Relaxed structures: YRuP

In YRuP, one Ru atom in 9 was replaced by Co, Ni or Au. All runs used one cell of 27 atoms, in which the atoms and the lattice relaxed.

YRuP (P-62m), relaxed in PBEsol:
{"group": "P-62m", "cell": {"a": 6.761, "c": 3.748}, "sites": [["P", "1b", 0, 0, 0.5], ["P", "2c", "1/3", "2/3", 0], ["Ru", "3f", 0, 0.7643, 0], ["Y", "3g", 0, 0.4095, 0.5]]}

YRuP (P-62m), relaxed in r2SCAN+rVV10:
{"group": "P-62m", "cell": {"a": 6.818, "c": 3.765}, "sites": [["P", "1a", 0, 0, 0], ["P", "2d", "1/3", "2/3", 0.5], ["Ru", "3g", 0, 0.2346, 0.5], ["Y", "3f", 0, 0.5924, 0]]}

YRuP (P-62m), relaxed in HSE06:
{"group": "P-62m", "cell": {"a": 6.815, "c": 3.747}, "sites": [["P", "1a", 0, 0, 0], ["P", "2d", "1/3", "2/3", 0.5], ["Ru", "3g", 0, 0.7656, 0.5], ["Y", "3f", 0, 0.4061, 0]]}

Co substituting for Ru in YRuP (P-62m), 1 in 9, relaxed in r2SCAN:
27
Lattice="-3.4221 -5.8911 3.7889 6.8129 0.0181 3.7889 -3.3918 5.8747 3.7907" pbc="T T T"
Ru -0.818 -1.323 1.895
Ru 1.555 0.047 1.895
Co -0.771 1.335 1.904
Y -2.021 -3.488 3.776
Y 1.374 -2.38 3.794
Y -2.787 -0.017 3.803
P -0.02 0.035 3.799
Y 4.031 0.006 3.776
Y 1.408 2.405 3.803
Y -2.005 3.473 3.788
P -0.019 -3.915 5.679
P -3.409 -1.996 5.689
P 3.4 -1.941 5.679
Ru -0.799 -1.387 5.696
Ru 1.6 -0.002 5.696
Ru -0.8 1.386 5.697
P -3.397 1.964 5.687
P 3.434 1.954 5.689
P -0.002 3.924 5.687
P 3.379 -5.853 7.573
Y 1.402 -2.428 7.574
Y -2.788 -0.01 7.578
P 0.009 -0.015 7.573
Y 1.403 2.409 7.578
Ru -0.789 -1.395 9.461
Ru 1.603 -0.014 9.461
Ru -0.792 1.372 9.455

Co substituting for Ru in YRuP (P-62m), 1 in 9, relaxed in PBEsol:
27
Lattice="-3.3826 -5.8213 3.7648 6.7327 0.0188 3.7648 -3.3509 5.804 3.7663" pbc="T T T"
Ru -0.811 -1.322 1.881
Ru 1.55 0.041 1.881
Co -0.772 1.338 1.892
Y -1.992 -3.434 3.754
Y 1.364 -2.362 3.767
Y -2.768 -0.018 3.778
P -0.021 0.036 3.77
Y 3.97 0.008 3.754
Y 1.399 2.388 3.778
Y -1.972 3.416 3.762
P -0.017 -3.868 5.642
P 3.358 -1.919 5.642
P -3.368 -1.972 5.653
Ru -0.795 -1.379 5.654
Ru 1.591 -0.001 5.654
Ru -0.795 1.378 5.662
P -3.359 1.941 5.65
P 3.392 1.931 5.653
P -0.001 3.879 5.65
P 3.337 -5.78 7.528
Y 1.394 -2.414 7.53
Y -2.766 -0.011 7.529
P 0.011 -0.019 7.526
Y 1.393 2.39 7.529
Ru -0.786 -1.385 9.407
Ru 1.593 -0.012 9.407
Ru -0.788 1.365 9.393

Co substituting for Ru in YRuP (P-62m), 1 in 9, relaxed in r2SCAN+rVV10:
27
Lattice="-3.412 -5.8728 3.7801 6.792 0.0185 3.7801 -3.3808 5.8557 3.7815" pbc="T T T"
Ru -0.817 -1.323 1.885
Ru 1.554 0.046 1.885
Co -0.77 1.335 1.898
Y -2.013 -3.473 3.767
Y 1.37 -2.373 3.783
Y -2.779 -0.019 3.795
P -0.019 0.033 3.788
Y 4.014 0.007 3.767
Y 1.406 2.398 3.795
Y -1.998 3.461 3.78
P -0.018 -3.901 5.665
P -3.399 -1.992 5.676
P 3.388 -1.935 5.665
Ru -0.797 -1.385 5.684
Ru 1.598 -0.003 5.684
Ru -0.799 1.384 5.686
P 3.425 1.947 5.676
P -3.387 1.957 5.673
P -0.001 3.912 5.673
P 3.365 -5.828 7.556
Y 1.4 -2.424 7.558
Y -2.78 -0.011 7.56
P 0.01 -0.017 7.558
Y 1.4 2.402 7.56
Ru -0.789 -1.392 9.443
Ru 1.6 -0.013 9.443
Ru -0.792 1.371 9.43

Co substituting for Ru in YRuP (P-62m), 1 in 9, relaxed in HSE06:
27
Lattice="-3.4033 -5.8721 3.764 6.7871 0.0113 3.764 -3.3854 5.8637 3.767" pbc="T T T"
Ru -0.829 -1.301 1.876
Ru 1.541 0.067 1.876
Co -0.791 1.37 1.893
Y -2.02 -3.488 3.751
Y 1.367 -2.368 3.772
Y -2.751 -0.01 3.777
P -0.007 0.012 3.796
Y 4.031 0.005 3.751
Y 1.384 2.377 3.777
Y -2.004 3.471 3.763
P -0.021 -3.906 5.642
P 3.393 -1.935 5.642
P -3.391 -1.978 5.65
Ru -0.793 -1.389 5.68
Ru 1.6 -0.007 5.68
Ru -0.797 1.38 5.673
P 3.408 1.948 5.65
P -3.385 1.962 5.651
P -0.007 3.913 5.651
Y 1.397 -2.42 7.523
Y -2.773 -0.005 7.532
P 0.011 -0.019 7.528
Y 1.391 2.399 7.532
Ru -0.787 -1.397 9.383
Ru 1.603 -0.017 9.383
Ru -0.789 1.367 9.386
P -0.003 0.005 11.266

Ni substituting for Ru in YRuP (P-62m), 1 in 9, relaxed in r2SCAN:
27
Lattice="-3.403 -5.8916 3.8024 6.8038 0.0013 3.8024 -3.4012 5.8911 3.8032" pbc="T T T"
Ru -0.822 -1.3 1.903
Ru 1.537 0.062 1.903
Ni -0.797 1.38 1.887
Y -2.009 -3.487 3.782
Y 1.385 -2.4 3.816
Y -2.752 -0.001 3.816
Y 4.025 -0.004 3.782
Y 1.376 2.383 3.816
Y -2.01 3.481 3.793
P 0.012 -0.02 3.891
P -0.025 -3.922 5.701
P -3.389 -1.969 5.705
P 3.409 -1.939 5.701
Ru -0.796 1.379 5.736
P -3.388 1.977 5.705
P 3.399 1.95 5.705
P -0.018 3.923 5.705
Ru -0.792 -1.402 5.772
Ru 1.61 -0.015 5.772
Y 1.407 -2.437 7.599
Y -2.807 -0.001 7.611
P 0.004 -0.007 7.604
Y 1.404 2.43 7.611
Ru -0.795 -1.4 9.445
Ru 1.61 -0.011 9.445
Ru -0.794 1.375 9.475
P 0.008 -0.013 11.33

Ni substituting for Ru in YRuP (P-62m), 1 in 9, relaxed in PBEsol:
27
Lattice="-3.3672 -5.8222 3.7754 6.7257 0.005 3.7754 -3.3593 5.8186 3.7769" pbc="T T T"
Ru -0.814 -1.307 1.889
Ru 1.539 0.052 1.889
Ni -0.791 1.37 1.879
Y -1.982 -3.435 3.76
Y 1.376 -2.383 3.787
Y -2.739 0 3.785
P 0.008 -0.015 3.84
Y 3.966 -0.002 3.76
Y 1.37 2.372 3.785
Y -1.976 3.423 3.763
P -0.022 -3.874 5.661
P -3.348 -1.937 5.665
P 3.366 -1.918 5.661
Ru -0.79 -1.39 5.711
Ru 1.599 -0.011 5.711
Ru -0.792 1.372 5.685
P 3.352 1.931 5.665
P -3.352 1.953 5.665
P -0.015 3.88 5.665
Y 1.396 -2.418 7.55
Y -2.781 0 7.558
P 0.005 -0.008 7.551
Y 1.391 2.408 7.558
Ru -0.792 -1.39 9.395
Ru 1.6 -0.009 9.395
Ru -0.79 1.368 9.42
P 0.006 -0.011 11.271

Ni substituting for Ru in YRuP (P-62m), 1 in 9, relaxed in r2SCAN+rVV10:
27
Lattice="-3.3942 -5.8718 3.7931 6.7822 0.0035 3.7931 -3.3886 5.8693 3.7942" pbc="T T T"
Ru -0.82 -1.303 1.899
Ru 1.538 0.058 1.899
Ni -0.794 1.375 1.885
Y -2.002 -3.475 3.773
Y 1.381 -2.392 3.807
Y -2.747 -0.002 3.807
Y 4.01 -0.003 3.773
Y 1.375 2.378 3.807
Y -2.001 3.466 3.783
P 0.01 -0.017 3.877
P -0.025 -3.908 5.687
P -3.379 -1.965 5.691
P 3.397 -1.932 5.687
Ru -0.796 1.378 5.722
P 3.391 1.944 5.691
P -3.378 1.972 5.691
P -0.019 3.911 5.691
Ru -0.792 -1.398 5.756
Ru 1.607 -0.013 5.756
Y 1.403 -2.431 7.581
Y -2.8 -0.001 7.592
P 0.004 -0.006 7.585
Y 1.401 2.424 7.592
Ru -0.794 -1.397 9.422
Ru 1.607 -0.01 9.422
Ru -0.793 1.373 9.451
P 0.007 -0.012 11.307

Ni substituting for Ru in YRuP (P-62m), 1 in 9, relaxed in HSE06:
27
Lattice="-3.3785 -5.8561 3.8005 6.7608 -0.0022 3.8005 -3.381 5.8561 3.7983" pbc="T T T"
Ru -0.806 -1.278 1.903
Ru 1.51 0.059 1.903
Ni -0.811 1.404 1.862
Y -1.991 -3.47 3.768
Y 1.375 -2.381 3.825
Y -2.699 -0.002 3.822
Y 4 -0.011 3.768
Y 1.352 2.336 3.822
Y -2 3.464 3.783
P 0.031 -0.054 3.992
P -0.039 -3.903 5.699
P -3.36 -1.971 5.699
P 3.4 -1.918 5.699
P 3.387 1.925 5.699
P -3.366 1.981 5.695
P -0.033 3.905 5.695
Ru -0.789 -1.402 5.839
Ru 1.609 -0.018 5.839
Ru -0.795 1.377 5.784
Y 1.407 -2.437 7.587
Y -2.821 0.001 7.6
P 0 0 7.6
Y 1.41 2.443 7.6
Ru -0.791 -1.399 9.373
Ru 1.607 -0.014 9.373
Ru -0.791 1.37 9.419
P 0.021 -0.037 11.241

Au substituting for Ru in YRuP (P-62m), 1 in 9, relaxed in r2SCAN:
27
Lattice="-3.3581 -5.8835 3.9018 6.7743 -0.0336 3.9018 -3.4044 5.8967 3.8805" pbc="T T T"
Au -0.821 1.422 1.873
Ru -0.753 -1.364 1.994
Ru 1.558 -0.03 1.994
Y -1.953 -3.462 3.847
Y 3.975 -0.04 3.847
Y 1.41 -2.442 3.924
Y -2.665 0.023 3.898
Y 1.312 2.319 3.898
Y -2.016 3.492 3.878
P 0.08 -0.139 4.271
P -3.319 -1.867 5.83
P 3.277 1.941 5.83
P -3.361 1.99 5.825
P -0.043 3.906 5.825
P -0.027 -3.932 5.853
P 3.418 -1.943 5.853
Ru -0.794 1.375 5.935
Ru -0.793 -1.427 6.063
Ru 1.633 -0.026 6.063
Y 1.412 -2.446 7.777
Y -2.861 0.016 7.81
P -0.013 0.022 7.797
Y 1.417 2.486 7.81
Ru -0.809 -1.424 9.538
Ru 1.638 -0.011 9.538
Ru -0.798 1.382 9.643
P 0.055 -0.095 11.318

Au substituting for Ru in YRuP (P-62m), 1 in 9, relaxed in PBEsol:
27
Lattice="-3.3302 -5.8351 3.8322 6.7185 -0.0335 3.8322 -3.3809 5.8559 3.819" pbc="T T T"
Au -0.837 1.45 1.838
Ru -0.784 -1.339 1.936
Ru 1.551 0.01 1.936
Y -1.934 -3.425 3.796
Y -2.681 0.034 3.823
Y 3.934 -0.037 3.796
Y 1.311 2.339 3.823
Y -1.987 3.442 3.813
Y 1.417 -2.455 3.855
P 0.08 -0.139 4.051
P -3.296 -1.831 5.731
P 3.234 1.939 5.731
P -3.339 1.968 5.731
P -0.035 3.876 5.731
P -0.016 -3.903 5.755
P 3.388 -1.938 5.755
Ru -0.784 1.358 5.774
Ru -0.784 -1.415 5.879
Ru 1.618 -0.029 5.879
Y 1.393 -2.412 7.645
Y -2.816 0.021 7.681
P -0.012 0.021 7.666
Y 1.389 2.449 7.681
Ru -0.802 -1.411 9.447
Ru 1.623 -0.011 9.447
Ru -0.79 1.368 9.553
P 0.059 -0.102 11.271

Au substituting for Ru in YRuP (P-62m), 1 in 9, relaxed in r2SCAN+rVV10:
27
Lattice="-3.3493 -5.8682 3.8811 6.7567 -0.0335 3.8811 -3.3971 5.884 3.8626" pbc="T T T"
Au -0.826 1.43 1.863
Ru -0.761 -1.353 1.973
Ru 1.553 -0.017 1.973
Y -1.948 -3.452 3.831
Y 3.964 -0.039 3.831
Y 1.411 -2.443 3.904
Y -2.665 0.026 3.878
Y 1.31 2.32 3.878
Y -2.007 3.476 3.857
P 0.081 -0.141 4.214
P -0.025 -3.922 5.824
P -3.312 -1.86 5.801
P 3.409 -1.939 5.824
P 3.267 1.938 5.801
P -3.355 1.986 5.797
P -0.042 3.898 5.797
Ru -0.792 1.372 5.891
Ru -0.791 -1.424 6.017
Ru 1.628 -0.027 6.017
Y 1.406 -2.436 7.738
Y -2.85 0.018 7.771
P -0.014 0.024 7.758
Y 1.409 2.477 7.771
Ru -0.807 -1.42 9.505
Ru 1.633 -0.011 9.505
Ru -0.796 1.378 9.615
P 0.057 -0.099 11.301

Au substituting for Ru in YRuP (P-62m), 1 in 9, relaxed in HSE06:
27
Lattice="-3.3456 -5.8523 3.895 6.741 -0.0287 3.895 -3.3855 5.8638 3.8769" pbc="T T T"
Au -0.809 1.402 1.877
Ru -0.735 -1.37 1.968
Ru 1.554 -0.049 1.968
Y -1.945 -3.444 3.823
Y 3.955 -0.037 3.823
Y 1.379 -2.388 3.915
Y -2.639 0.008 3.908
Y 1.313 2.289 3.908
Y -2.012 3.485 3.879
P 0.066 -0.114 4.352
P -0.037 -3.904 5.84
P -3.308 -1.889 5.825
P 3.4 -1.92 5.84
P 3.289 1.92 5.825
P -3.345 1.982 5.815
P -0.044 3.888 5.815
Ru -0.798 1.382 5.992
Ru -0.798 -1.418 6.096
Ru 1.627 -0.017 6.096
Y 1.409 -2.44 7.754
Y -2.868 0.014 7.796
P -0.012 0.02 7.789
Y 1.422 2.491 7.796
Ru -0.806 -1.415 9.489
Ru 1.629 -0.01 9.489
Ru -0.8 1.386 9.579
P 0.049 -0.085 11.245
